Relaxed structures from a DFT study of interstitial Fe in GeSi3 (P-4m2)

They can include metastable forms and reference structures, such as a clean host or a free molecule. Learned potentials proposed many of the starting structures, and made any amorphous part.

A periodic cell (FeGe12Si36, atomic moments summing to 2.1 μB), relaxed in r2SCAN:
49
Lattice="-3.8855 -7.7711 -5.4926 3.8855 -7.7711 5.4926 -7.7711 3.8855 5.4926" pbc="T T T"
Si -1.961 -9.744 -2.743
Si -5.86 -5.856 -2.741
Si -1.963 -5.858 -2.741
Si -1.972 -11.688 -1.411
Si -5.875 -7.805 -1.414
Si -1.952 -7.801 -1.411
Si -5.871 -3.912 -1.407
Si -1.964 -3.913 -1.409
Ge -0.048 -11.684 0.028
Ge -3.912 -7.807 -0.045
Ge -0.017 -7.803 0
Ge -7.79 -3.921 0.022
Ge -3.916 -3.902 -0.015
Ge -0.03 -3.919 0.01
Ge -0.025 -0.032 0.007
Si -0.026 -13.637 1.41
Si -3.912 -9.758 1.367
Si -0.031 -9.731 1.408
Si -7.784 -5.866 1.41
Si -3.913 -5.851 1.366
Si -0.026 -5.867 1.399
Si -7.79 -1.984 1.415
Si -3.911 -1.983 1.41
Si -0.02 -1.977 1.403
Si -1.971 -5.866 2.745
Si 1.92 -5.86 2.749
Si -1.966 -1.978 2.747
Si -5.841 -9.739 2.764
Si -1.976 -9.741 2.752
Si 1.917 -9.735 2.752
Fe -3.895 -7.812 2.765
Si -5.843 -5.856 2.761
Si -5.848 -1.969 2.761
Si -5.841 -11.677 4.105
Si -5.867 -7.799 4.126
Si -1.959 -7.8 4.115
Si 1.922 -7.798 4.091
Si -5.84 -3.914 4.098
Si -1.985 -3.924 4.083
Si -5.856 -0.025 4.097
Ge -3.906 -7.797 5.548
Ge -0.009 -7.802 5.516
Ge -3.908 -3.905 5.511
Ge -0.036 -3.936 5.48
Ge -3.913 -0.028 5.504
Si -0.031 -5.855 6.906
Si -3.908 -5.838 6.91
Si -3.898 -1.962 6.902
Si -1.967 -5.847 8.259

A periodic cell (FeGe12Si36, atomic moments summing to 3.1 μB), relaxed in r2SCAN:
49
Lattice="-3.8855 -7.7711 -5.4926 3.8855 -7.7711 5.4926 -7.7711 3.8855 5.4926" pbc="T T T"
Si -1.963 -9.742 -2.742
Si -5.858 -5.857 -2.736
Si -1.968 -5.855 -2.74
Si -1.939 -11.69 -1.427
Si -5.875 -7.804 -1.403
Si -1.966 -7.797 -1.409
Si -5.876 -3.909 -1.41
Si -1.943 -3.906 -1.432
Ge -3.898 -3.875 -0.055
Ge -0.039 -11.686 0.04
Ge -3.915 -7.808 -0.013
Ge -0.029 -7.799 0.009
Ge -7.792 -3.915 0.024
Ge -0.023 -3.915 0.006
Ge -0.031 -0.028 0.021
Si -0.032 -13.639 1.424
Si -3.926 -9.819 1.377
Si -0.034 -9.727 1.416
Si -7.789 -5.863 1.413
Si -0.02 -5.859 1.4
Si -3.915 -5.797 1.386
Si -7.791 -1.986 1.434
Si -3.913 -1.979 1.408
Si -0.022 -1.975 1.407
Si -1.986 -9.744 2.743
Fe -3.913 -7.814 2.711
Si 1.925 -5.866 2.749
Si -1.965 -5.843 2.735
Si -1.964 -1.974 2.742
Si -5.848 -9.763 2.756
Si 1.917 -9.728 2.751
Si -5.842 -5.847 2.76
Si -5.843 -1.972 2.765
Si -5.853 -11.687 4.108
Si -5.856 -7.805 4.121
Si -1.977 -7.785 4.118
Si 1.917 -7.799 4.098
Si -5.847 -3.915 4.109
Si -1.983 -3.916 4.067
Si -5.845 -0.031 4.098
Ge -0.01 -3.97 5.431
Ge -0.017 -7.803 5.513
Ge -3.898 -3.914 5.508
Ge -3.911 -0.03 5.517
Ge -3.91 -7.799 5.573
Si -0.031 -5.862 6.904
Si -3.91 -5.836 6.924
Si -3.906 -1.974 6.901
Si -1.962 -5.854 8.261

A periodic cell (FeGe12Si36, charge -1, atomic moments summing to 1.8 μB), relaxed in r2SCAN:
49
Lattice="-3.8855 -7.7711 -5.4926 3.8855 -7.7711 5.4926 -7.7711 3.8855 5.4926" pbc="T T T"
Si -1.944 -9.688 -2.717
Si -5.815 -5.808 -2.721
Si -1.936 -5.8 -2.718
Si -1.956 -11.637 -1.405
Si -5.807 -7.737 -1.383
Si -1.94 -7.739 -1.39
Si -5.845 -3.861 -1.368
Si -1.93 -3.849 -1.363
Ge -3.875 -11.638 0.033
Ge -3.867 -7.755 0.034
Ge -7.754 -7.747 0.03
Ge 0.02 -3.855 0.049
Ge -7.777 -3.87 0.058
Ge -3.88 -3.851 0.074
Si 0.008 -13.579 1.402
Si -3.863 -9.702 1.428
Si 0.003 -9.677 1.4
Si -7.773 -5.818 1.447
Si -3.873 -5.81 1.43
Si 0.005 -5.808 1.424
Si -7.769 -1.91 1.433
Si -3.878 -1.899 1.444
Si 0.005 -1.905 1.424
Fe -0.036 -11.602 2.787
Si -5.81 -9.69 2.763
Si -1.922 -9.694 2.778
Si 1.953 -9.682 2.766
Si -5.81 -5.811 2.766
Si -1.929 -5.804 2.776
Si 1.95 -5.813 2.761
Si -5.817 -1.909 2.771
Si -1.929 -1.909 2.781
Si -5.815 -11.633 4.099
Si -5.805 -7.75 4.096
Si -1.921 -7.755 4.108
Si 1.933 -7.751 4.091
Si -5.807 -3.86 4.08
Si -1.928 -3.861 4.106
Si -5.82 0.029 4.116
Ge -7.769 -11.64 5.489
Ge -7.762 -7.75 5.459
Ge -3.863 -7.751 5.516
Ge 0.013 -7.737 5.529
Ge -3.874 -3.865 5.514
Ge -7.748 -3.849 5.495
Si -3.882 -5.811 6.912
Si 0.009 -5.799 6.925
Si -3.878 -1.922 6.919
Si -1.933 -5.806 8.261

A periodic cell (FeGe12Si36, charge -1, atomic moments summing to 1.8 μB), relaxed in r2SCAN:
49
Lattice="-3.8855 -7.7711 -5.4926 3.8855 -7.7711 5.4926 -7.7711 3.8855 5.4926" pbc="T T T"
Ge -3.881 -7.779 -5.482
Si -1.94 -9.712 -2.741
Si -5.839 -5.836 -2.735
Si -1.962 -11.656 -1.414
Si -5.838 -7.779 -1.401
Si -1.934 -7.758 -1.421
Si -5.806 -3.883 -1.427
Si -1.949 -3.882 -1.436
Ge -0.033 -11.634 -0.002
Ge -3.878 -7.767 0
Ge -7.721 -3.919 0.015
Ge -3.872 -3.89 -0.012
Ge -0.015 -3.876 -0.005
Si -0.029 -13.582 1.407
Si -3.9 -9.712 1.404
Si -0.004 -9.707 1.398
Si -7.762 -5.853 1.423
Si -3.875 -5.816 1.395
Si -0.002 -5.817 1.394
Si -7.744 -1.954 1.4
Si -3.885 -1.956 1.393
Si 0.005 -1.943 1.404
Si -1.947 -9.716 2.738
Si 1.939 -9.702 2.741
Si 1.938 -5.828 2.748
Si -9.707 -1.939 2.725
Si -1.945 -1.945 2.748
Si -5.83 -9.716 2.772
Si -5.802 -5.814 2.757
Si -1.939 -5.822 2.751
Si -5.815 -1.95 2.762
Si -5.783 -11.661 4.082
Si -5.867 -7.766 4.058
Si -1.946 -7.777 4.073
Si 1.948 -7.766 4.084
Si -5.806 -3.886 4.087
Si -1.949 -3.886 4.089
Si -5.838 0.001 4.089
Ge -3.883 -7.769 5.487
Ge -0.003 -7.775 5.502
Ge -7.756 -3.871 5.488
Ge -3.88 -3.899 5.511
Ge -0.014 -3.885 5.506
Ge -3.897 -0.012 5.51
Fe -5.826 -9.707 5.551
Si -3.889 -5.842 6.895
Si -0.012 -5.828 6.896
Si -3.885 -1.95 6.907
Si -1.951 -5.828 8.254

A periodic cell (FeGe12Si36, charge +2, atomic moments summing to 3.4 μB), relaxed in r2SCAN:
49
Lattice="-3.8855 -7.7711 -5.4926 3.8855 -7.7711 5.4926 -7.7711 3.8855 5.4926" pbc="T T T"
Si -1.966 -9.737 -2.75
Si -5.848 -5.854 -2.746
Si -1.964 -5.856 -2.739
Si -1.97 -11.681 -1.427
Si -5.884 -7.801 -1.408
Si -1.945 -7.801 -1.404
Si -5.875 -3.925 -1.395
Si -1.948 -3.92 -1.401
Ge -3.915 -7.804 -0.057
Ge -0.094 -11.691 0.047
Ge -0.014 -7.801 -0.003
Ge -7.79 -3.92 0.024
Ge -3.912 -3.863 -0.043
Ge -0.026 -3.914 0.014
Ge -0.027 -0.03 0.003
Si -0.016 -13.65 1.42
Si -3.896 -9.794 1.36
Si -0.013 -9.723 1.409
Si -7.791 -5.874 1.407
Si -0.01 -5.866 1.394
Si -3.889 -5.814 1.366
Si -7.788 -1.993 1.425
Si -3.91 -1.972 1.428
Si -0.017 -1.969 1.4
Si -1.959 -9.768 2.742
Fe -3.933 -7.817 2.72
Si -1.951 -5.842 2.74
Si -1.955 -1.968 2.74
Si -5.854 -9.737 2.761
Si 1.916 -9.745 2.758
Si -5.848 -5.856 2.756
Si 1.92 -5.868 2.751
Si -5.848 -1.967 2.76
Si -5.841 -11.679 4.116
Si -1.957 -7.798 4.113
Si 1.923 -7.803 4.095
Si -5.834 -3.912 4.106
Si -1.992 -3.904 4.086
Si -5.862 -0.026 4.102
Si -5.897 -7.793 4.171
Ge -0.032 -3.979 5.448
Ge -0.003 -7.804 5.508
Ge -3.904 -3.91 5.514
Ge -3.922 -0.027 5.494
Ge -3.92 -7.801 5.558
Si -0.03 -5.865 6.925
Si -3.908 -5.838 6.919
Si -3.909 -1.953 6.897
Si -1.969 -5.851 8.257

A periodic cell (FeGe12Si36, charge -1, atomic moments summing to 1.8 μB), relaxed in r2SCAN:
49
Lattice="-3.8855 -7.7711 -5.4926 3.8855 -7.7711 5.4926 -7.7711 3.8855 5.4926" pbc="T T T"
Si -1.959 -9.751 -2.741
Si -5.861 -5.86 -2.737
Si -1.958 -5.858 -2.744
Si -1.958 -11.692 -1.402
Si -5.874 -7.807 -1.416
Si -1.962 -7.802 -1.419
Si -5.867 -3.911 -1.408
Si -1.952 -3.91 -1.425
Ge -0.035 -11.698 0.05
Ge -3.912 -7.802 -0.038
Ge -0.025 -7.808 0.003
Ge -7.792 -3.914 0.016
Ge -3.9 -3.908 -0.024
Ge -0.024 -3.921 0.01
Ge -0.025 -0.035 0.01
Si -0.033 -13.651 1.429
Si -3.91 -9.758 1.378
Si -0.037 -9.733 1.417
Si -7.784 -5.859 1.411
Si -0.03 -5.871 1.404
Si -3.925 -5.843 1.383
Si -7.79 -1.972 1.414
Si -3.914 -1.986 1.404
Si -0.023 -1.977 1.41
Si 1.92 -9.738 2.747
Si -1.977 -5.865 2.746
Si -1.969 -1.982 2.741
Si -5.839 -9.73 2.76
Si -1.981 -9.741 2.755
Fe -3.898 -7.809 2.766
Si -5.84 -5.858 2.762
Si 1.923 -5.859 2.751
Si -5.845 -1.964 2.759
Si -5.848 -11.67 4.092
Si -5.876 -7.785 4.106
Si -1.957 -7.8 4.112
Si 1.919 -7.8 4.088
Si -5.851 -3.914 4.093
Si -1.986 -3.927 4.069
Si -5.845 -0.025 4.098
Ge -3.912 -7.787 5.541
Ge -0.009 -7.806 5.519
Ge -3.909 -3.907 5.503
Ge -0.033 -3.931 5.474
Ge -3.905 -0.031 5.517
Si -0.03 -5.856 6.901
Si -3.911 -5.835 6.914
Si -3.901 -1.97 6.907
Si -1.965 -5.846 8.258

A periodic cell (FeGe12Si36, charge +1, atomic moments summing to 2.8 μB), relaxed in r2SCAN:
49
Lattice="-3.8855 -7.7711 -5.4926 3.8855 -7.7711 5.4926 -7.7711 3.8855 5.4926" pbc="T T T"
Si -1.969 -9.736 -2.742
Si -5.852 -5.857 -2.745
Si -1.97 -5.86 -2.737
Si -1.955 -11.685 -1.429
Si -5.874 -7.803 -1.398
Si -1.958 -7.799 -1.393
Si -5.883 -3.917 -1.408
Si -1.95 -3.914 -1.415
Ge -3.912 -3.872 -0.054
Ge -0.05 -11.684 0.022
Ge -3.917 -7.806 -0.008
Ge -0.02 -7.798 0.008
Ge -7.792 -3.92 0.027
Ge -0.03 -3.914 0.013
Ge -0.028 -0.029 0.012
Si -0.021 -13.636 1.409
Si -3.922 -9.823 1.378
Si -0.021 -9.729 1.406
Si -7.793 -5.866 1.412
Si -0.016 -5.862 1.398
Si -3.911 -5.787 1.382
Si -7.79 -1.995 1.428
Si -3.913 -1.979 1.414
Si -0.021 -1.971 1.403
Si -1.977 -9.754 2.738
Fe -3.905 -7.811 2.711
Si 1.924 -5.864 2.748
Si -1.963 -5.846 2.738
Si -1.963 -1.97 2.744
Si -5.851 -9.765 2.758
Si 1.917 -9.736 2.755
Si -5.846 -5.838 2.757
Si -5.847 -1.972 2.764
Si -5.845 -11.69 4.116
Si -5.856 -7.803 4.129
Si -1.967 -7.792 4.123
Si 1.928 -7.799 4.09
Si -5.84 -3.911 4.112
Si -1.991 -3.912 4.082
Si -5.858 -0.03 4.102
Ge -0.02 -3.968 5.439
Ge -0.004 -7.805 5.505
Ge -3.905 -3.91 5.514
Ge -3.919 -0.027 5.506
Ge -3.905 -7.802 5.569
Si -0.033 -5.862 6.909
Si -3.907 -5.837 6.916
Si -3.906 -1.964 6.896
Si -1.967 -5.854 8.261

A periodic cell (FeGe24Si72, atomic moments summing to 2.1 μB), relaxed in r2SCAN:
97
Lattice="7.7711 0 -10.9852 3.8855 11.6566 -5.4926 7.7711 3.8855 10.9852" pbc="T T T"
Si 9.713 9.71 -13.727
Si 9.705 7.766 -12.388
Si 9.712 11.654 -12.386
Si 13.601 11.655 -12.386
Ge 7.772 7.781 -10.981
Ge 11.652 7.77 -10.99
Ge 11.657 11.656 -10.987
Ge 7.772 3.885 -10.941
Si 7.772 1.924 -9.578
Si 7.77 5.844 -9.578
Si 11.652 5.832 -9.583
Si 7.77 9.719 -9.577
Si 11.655 9.712 -9.588
Si 15.544 13.599 -9.583
Si 5.83 1.938 -8.237
Si 9.713 1.941 -8.234
Si 5.829 5.83 -8.237
Si 9.712 5.83 -8.237
Si 5.827 9.714 -8.234
Si 9.716 9.715 -8.239
Si 13.596 9.713 -8.244
Si 5.835 3.884 -6.899
Si 9.714 3.886 -6.894
Si 5.827 7.77 -6.893
Si 9.709 7.772 -6.897
Si 13.585 7.77 -6.902
Si 5.819 11.659 -6.897
Si 9.711 11.656 -6.896
Si 13.593 11.655 -6.902
Ge 3.886 0.004 -5.488
Ge 3.895 3.885 -5.497
Ge 7.773 3.884 -5.491
Ge 11.657 3.889 -5.49
Ge 3.886 7.767 -5.487
Ge 7.769 7.769 -5.491
Ge 11.65 7.773 -5.497
Ge 3.885 11.646 -5.489
Ge 7.765 11.652 -5.498
Ge 11.655 11.653 -5.492
Ge 15.543 11.673 -5.507
Si 7.771 1.94 -4.091
Si 3.882 1.95 -4.091
Si 3.881 5.819 -4.091
Si 7.772 5.826 -4.089
Si 11.661 5.836 -4.093
Si 3.884 9.707 -4.085
Si 7.771 9.712 -4.091
Si 11.66 9.706 -4.092
Si 15.543 9.729 -4.115
Si 11.659 13.597 -4.092
Si 15.542 13.6 -4.084
Si 5.827 1.941 -2.75
Si 5.826 5.829 -2.751
Si 9.718 5.826 -2.75
Si 1.944 1.941 -2.748
Si 9.715 1.944 -2.748
Si 1.944 5.828 -2.746
Si 13.599 5.828 -2.748
Fe 15.552 7.763 -2.739
Si 5.83 9.713 -2.745
Si 9.716 9.715 -2.75
Si 13.599 9.715 -2.747
Si 9.715 13.598 -2.748
Si 13.599 13.597 -2.744
Si 1.959 3.884 -1.376
Si 5.834 3.885 -1.412
Si 9.717 3.885 -1.404
Si 13.609 3.889 -1.405
Si 5.827 7.77 -1.405
Si 9.712 7.77 -1.411
Si 13.585 7.771 -1.377
Si 9.718 11.656 -1.404
Si 13.61 11.652 -1.403
Ge 3.906 3.88 0.013
Ge 7.773 3.885 -0.001
Ge 11.664 3.878 -0.006
Ge 7.771 7.77 -0.003
Ge 11.64 7.769 0.013
Ge 7.774 11.656 0
Ge 11.664 11.659 -0.005
Si 3.884 1.93 1.406
Si 7.773 5.828 1.401
Si 11.661 5.815 1.401
Si 7.771 9.711 1.401
Si 11.66 9.721 1.403
Si 11.657 13.594 1.407
Si 5.826 5.828 2.741
Si 9.718 5.828 2.742
Si 9.716 9.712 2.743
Si 9.714 13.601 2.747
Si 5.824 3.886 4.085
Si 9.721 3.887 4.085
Si 9.73 7.77 4.084
Si 9.722 11.654 4.085
Ge 7.773 3.867 5.48
Ge 7.772 7.771 5.451
Si 7.772 5.813 6.869

A periodic cell (FeGe24Si72, charge +1, atomic moments summing to 2.8 μB), relaxed in r2SCAN:
97
Lattice="7.7711 0 -10.9852 3.8855 11.6566 -5.4926 7.7711 3.8855 10.9852" pbc="T T T"
Si 9.715 7.791 -12.376
Si 13.603 11.638 -12.384
Si 9.721 11.663 -12.388
Ge 11.663 7.763 -10.984
Ge 11.661 11.649 -10.983
Si 7.755 1.915 -9.56
Si 7.777 5.826 -9.571
Si 11.653 5.83 -9.567
Si 7.786 9.714 -9.591
Si 11.663 9.704 -9.582
Si 15.54 13.594 -9.585
Si 9.714 1.936 -8.209
Si 9.713 5.83 -8.231
Si 9.721 9.707 -8.24
Si 13.604 9.714 -8.239
Si 13.603 13.599 -8.238
Si 5.828 3.899 -6.888
Si 9.716 3.893 -6.892
Si 5.837 7.778 -6.898
Si 9.718 7.771 -6.89
Si 13.602 7.771 -6.897
Si 5.83 11.61 -6.879
Si 9.735 11.655 -6.908
Si 13.603 11.656 -6.9
Ge 3.887 0.004 -5.495
Ge 7.773 3.881 -5.491
Ge 11.659 3.88 -5.492
Ge 7.775 7.766 -5.491
Ge 11.662 7.769 -5.493
Ge 7.813 11.608 -5.487
Ge 11.666 11.65 -5.492
Ge 15.544 11.661 -5.501
Ge 19.386 15.494 -5.486
Si 3.892 1.938 -4.075
Si 7.782 1.937 -4.095
Si 3.904 5.828 -4.106
Si 7.774 5.823 -4.091
Si 11.65 5.824 -4.097
Si 3.89 9.688 -4.068
Si 7.771 9.688 -4.067
Si 11.66 9.707 -4.091
Si 15.527 9.714 -4.107
Si 11.665 13.598 -4.102
Si 15.538 13.595 -4.091
Si 5.84 1.937 -2.753
Si 13.591 5.824 -2.754
Si 17.485 9.79 -2.801
Si 1.943 1.967 -2.732
Si 5.833 5.824 -2.747
Si 9.715 5.828 -2.746
Si 5.83 9.698 -2.734
Si 9.723 9.709 -2.743
Si 13.6 9.715 -2.745
Si 13.599 13.598 -2.746
Si 17.478 13.608 -2.746
Si 1.951 3.982 -1.464
Si 5.837 3.873 -1.414
Si 9.711 3.885 -1.407
Si 13.581 3.885 -1.418
Si 5.837 7.757 -1.395
Si 9.72 7.767 -1.403
Si 13.595 7.761 -1.415
Si 9.708 11.654 -1.408
Si 13.599 11.656 -1.403
Fe 1.934 1.963 -0.046
Ge 3.891 3.911 -0.016
Ge 7.773 3.889 -0.001
Ge 11.65 3.88 -0.001
Ge 7.78 7.769 0.003
Ge 11.661 7.771 0.001
Ge 15.544 7.791 -0.021
Ge 15.538 11.649 0.001
Ge 7.773 11.653 0.001
Ge 11.654 11.656 -0.007
Si 3.901 1.918 1.42
Si 7.775 5.828 1.402
Si 11.65 5.825 1.393
Si 7.773 9.71 1.403
Si 11.653 9.715 1.398
Si 11.647 13.599 1.395
Si 5.836 5.829 2.746
Si 9.715 5.826 2.747
Si 9.714 9.711 2.745
Si 13.594 9.72 2.742
Si 9.71 13.594 2.743
Si 13.602 13.588 2.714
Si 5.855 1.954 2.755
Si 13.575 5.845 2.756
Si 5.831 3.896 4.095
Si 9.717 3.884 4.088
Si 9.714 7.768 4.087
Si 9.716 11.653 4.085
Ge 7.779 3.887 5.494
Ge 7.776 7.763 5.492
Ge 11.65 7.761 5.496
Ge 11.661 11.658 5.481
Si 7.768 5.825 6.907

A periodic cell (FeGe12Si36, atomic moments summing to 2.2 μB), relaxed in r2SCAN:
49
Lattice="-3.8855 -7.7711 -5.4926 3.8855 -7.7711 5.4926 -7.7711 3.8855 5.4926" pbc="T T T"
Si -1.945 -9.709 -2.75
Si -5.837 -5.825 -2.761
Si -1.935 -11.656 -1.416
Si -5.823 -7.769 -1.426
Si -1.941 -7.762 -1.42
Si -5.832 -3.882 -1.435
Si -1.942 -3.879 -1.415
Ge -3.882 -7.758 -0.014
Ge -7.765 -3.918 0.038
Ge -3.894 -3.875 -0.015
Si -0.001 -13.591 1.397
Si -3.887 -9.709 1.366
Si 0.024 -9.706 1.368
Si -7.761 -5.856 1.417
Si -3.885 -5.817 1.377
Si 0.004 -5.82 1.391
Si -7.768 -1.934 1.414
Si -3.883 -1.938 1.381
Si 0.004 -1.935 1.385
Si -5.843 -9.707 2.708
Si -1.917 -9.708 2.7
Si -5.804 -5.822 2.742
Si -1.949 -5.824 2.726
Si -9.717 -1.934 2.74
Si -5.811 -1.936 2.742
Si -1.94 -1.94 2.731
Fe -3.887 -9.7 3.984
Si -5.821 -11.644 4.073
Si -5.816 -7.766 4.068
Si -1.945 -7.765 4.052
Si 1.947 -7.766 4.078
Si -5.818 -3.879 4.074
Si -1.93 -3.884 4.065
Si -5.826 0.008 4.075
Ge -7.764 -11.641 5.49
Ge -7.759 -7.775 5.482
Ge -0.009 -7.772 5.477
Ge -3.877 -7.727 5.527
Ge -7.766 -3.869 5.477
Ge -3.872 -3.877 5.472
Ge 0.009 -3.889 5.48
Ge -7.768 0.008 5.484
Ge -3.878 0.008 5.473
Si -3.87 -5.788 6.905
Si 0.004 -5.831 6.869
Si -3.9 -1.936 6.87
Si -5.822 -5.822 8.236
Si -1.918 -5.816 8.235
Si -5.829 -1.939 8.234

A periodic cell (FeGe24Si72, charge +1, atomic moments summing to 2.8 μB), relaxed in r2SCAN:
97
Lattice="7.7711 0 -10.9852 3.8855 11.6566 -5.4926 7.7711 3.8855 10.9852" pbc="T T T"
Si 9.712 9.704 -13.73
Si 9.701 7.767 -12.378
Si 9.712 11.649 -12.38
Si 13.602 11.651 -12.382
Ge 7.769 7.775 -10.976
Ge 11.652 7.77 -10.992
Ge 11.658 11.65 -10.987
Ge 7.77 11.652 -10.982
Ge 7.766 3.875 -10.926
Si 7.772 1.915 -9.562
Si 7.769 5.849 -9.568
Si 11.655 5.846 -9.574
Si 7.769 9.72 -9.572
Si 11.652 9.712 -9.581
Si 15.538 13.599 -9.582
Si 5.825 1.932 -8.235
Si 9.718 1.934 -8.234
Si 9.714 5.825 -8.235
Si 9.713 9.711 -8.238
Si 13.598 9.705 -8.243
Si 5.829 3.883 -6.898
Si 9.712 3.884 -6.893
Si 5.823 7.768 -6.886
Si 9.708 7.772 -6.894
Si 13.587 7.769 -6.886
Si 5.822 11.642 -6.88
Si 9.71 11.653 -6.89
Si 13.57 11.66 -6.916
Ge 15.536 11.741 -5.568
Ge 3.894 3.88 -5.494
Ge 7.768 3.885 -5.5
Ge 11.654 3.881 -5.494
Ge 3.882 7.765 -5.483
Ge 7.769 7.77 -5.494
Ge 11.647 7.766 -5.495
Ge 3.883 11.644 -5.488
Ge 7.769 11.652 -5.494
Ge 11.653 11.652 -5.488
Si 15.552 9.819 -4.154
Si 3.894 1.947 -4.093
Si 7.762 1.945 -4.1
Si 3.886 5.818 -4.087
Si 7.767 5.83 -4.095
Si 11.647 5.831 -4.096
Si 3.883 9.711 -4.081
Si 7.77 9.716 -4.09
Si 11.661 9.704 -4.089
Si 11.654 13.6 -4.09
Si 15.539 13.62 -4.079
Si 9.703 1.947 -2.761
Si 9.708 5.821 -2.752
Fe 15.538 7.791 -2.786
Si 9.714 9.71 -2.751
Si 13.619 9.719 -2.763
Si 17.472 9.723 -2.763
Si 9.711 13.591 -2.753
Si 1.962 1.91 -2.744
Si 5.831 1.935 -2.746
Si 5.83 5.823 -2.746
Si 13.575 5.796 -2.738
Si 5.829 9.709 -2.748
Si 13.594 13.585 -2.749
Si 1.954 3.867 -1.369
Si 5.841 3.883 -1.406
Si 9.714 3.883 -1.404
Si 13.6 3.867 -1.387
Si 13.579 7.747 -1.361
Si 5.821 7.77 -1.404
Si 9.694 7.769 -1.414
Si 13.606 11.65 -1.391
Si 9.709 11.653 -1.405
Ge 3.917 3.894 0.012
Ge 7.778 3.883 0.001
Ge 11.651 3.895 -0.003
Ge 7.761 7.769 -0.003
Ge 11.614 7.789 0.006
Ge 7.772 11.652 0.001
Ge 11.65 11.655 -0.006
Si 3.881 1.94 1.402
Si 7.77 5.833 1.401
Si 11.662 5.838 1.401
Si 7.769 9.712 1.405
Si 11.651 9.728 1.415
Si 11.664 13.605 1.397
Si 5.832 5.827 2.745
Si 9.713 5.826 2.736
Si 13.595 9.712 2.75
Si 9.717 13.601 2.729
Si 13.596 13.592 2.748
Si 9.705 9.702 2.751
Si 5.812 3.884 4.078
Si 9.731 3.882 4.076
Si 9.727 7.762 4.098
Si 9.735 11.659 4.074
Ge 7.771 3.864 5.445
Ge 7.773 7.789 5.482
Si 7.771 5.773 6.9

A periodic cell (FeGe12Si36, atomic moments summing to 2.1 μB), relaxed in r2SCAN:
49
Lattice="-3.8855 -7.7711 -5.4926 3.8855 -7.7711 5.4926 -7.7711 3.8855 5.4926" pbc="T T T"
Si -1.957 -9.742 -2.731
Si -5.849 -5.858 -2.741
Si -1.963 -5.855 -2.732
Si -1.982 -11.684 -1.367
Si -5.838 -7.801 -1.411
Si -1.954 -7.799 -1.394
Si -5.85 -3.913 -1.409
Si -1.971 -3.911 -1.396
Ge -3.902 -7.803 0
Ge -0.023 -7.791 0.019
Ge -7.802 -3.902 -0.015
Ge -3.916 -3.919 0.01
Ge -0.027 -3.913 0.011
Ge -0.018 -0.036 0.022
Ge -0.02 -11.682 0.055
Si -0.019 -13.641 1.415
Si -3.917 -9.731 1.408
Si -0.023 -9.724 1.417
Si -7.799 -5.851 1.366
Si -3.912 -5.867 1.399
Si -0.013 -5.848 1.41
Si -7.797 -1.983 1.41
Si -3.906 -1.977 1.403
Si -0.013 -1.981 1.41
Si -5.857 -5.866 2.745
Si -1.966 -5.86 2.749
Si -5.851 -1.978 2.747
Si -1.961 -1.973 2.75
Si -5.861 -9.741 2.752
Si -1.969 -9.735 2.752
Si 1.918 -9.733 2.766
Fe -7.78 -7.812 2.765
Si 1.93 -5.854 2.764
Si -5.871 -11.683 4.086
Si -5.844 -7.8 4.115
Si -1.964 -7.798 4.091
Si 1.93 -7.791 4.105
Si -5.87 -3.924 4.083
Si -1.972 -3.917 4.082
Si -5.875 -0.034 4.078
Ge -3.912 -0.036 5.448
Ge -3.895 -7.802 5.516
Ge -0.025 -7.803 5.5
Ge -3.922 -3.936 5.48
Ge -0.048 -3.913 5.52
Si -3.916 -5.855 6.906
Si -0.026 -5.866 6.902
Si -3.912 -1.987 6.86
Si -1.974 -5.856 8.244

A periodic cell (FeGe12Si36, charge +2, net moment 4 μB), relaxed in HSE06:
49
Lattice="-3.8855 -7.7711 -5.4926 3.8855 -7.7711 5.4926 -7.7711 3.8855 5.4926" pbc="T T T"
Si -1.943 -9.716 -2.727
Si -5.89 -5.829 -2.704
Si -1.948 -5.83 -2.694
Si -1.951 -11.67 -1.409
Si -5.824 -7.789 -1.393
Si -1.94 -7.79 -1.387
Si -5.805 -3.863 -1.407
Si -1.94 -3.868 -1.39
Ge -3.889 -11.649 -0.001
Ge -0.015 -11.628 0.005
Ge -7.764 -7.774 0
Ge -3.888 -7.768 0.003
Ge 0 -7.765 0.007
Ge -7.741 -3.919 -0.006
Ge -3.882 -3.89 0.01
Ge -0.005 -3.884 0.012
Ge -0.019 -0.02 0.009
Si -3.874 -9.712 1.395
Si 0.016 -9.698 1.418
Si -7.797 -5.846 1.407
Si -3.862 -5.835 1.393
Si -0.007 -5.827 1.403
Si 0.005 -1.953 1.426
Si -7.748 -1.94 1.437
Si -3.875 -1.946 1.394
Si -0.048 -13.592 1.483
Si -5.829 -9.714 2.717
Si -1.941 -9.714 2.735
Si -5.825 -5.766 2.692
Si 1.932 -5.824 2.74
Si 1.946 -9.71 2.764
Si -1.938 -5.825 2.753
Si -5.791 -1.948 2.768
Si -1.947 -1.945 2.752
Si -5.813 -11.729 4.042
Si -5.808 -7.698 4.047
Si -1.916 -7.78 4.067
Si 1.937 -7.753 4.078
Si -5.828 -3.887 4.115
Si -1.936 -3.885 4.085
Si -5.835 -0.006 4.113
Fe -5.864 -9.723 5.437
Ge 0.003 -7.779 5.495
Ge -3.846 -7.744 5.483
Ge -3.87 -3.88 5.49
Si -3.91 -5.813 6.893
Si 0.004 -5.825 6.862
Si -3.903 -1.945 6.896
Si -1.942 -5.896 8.184
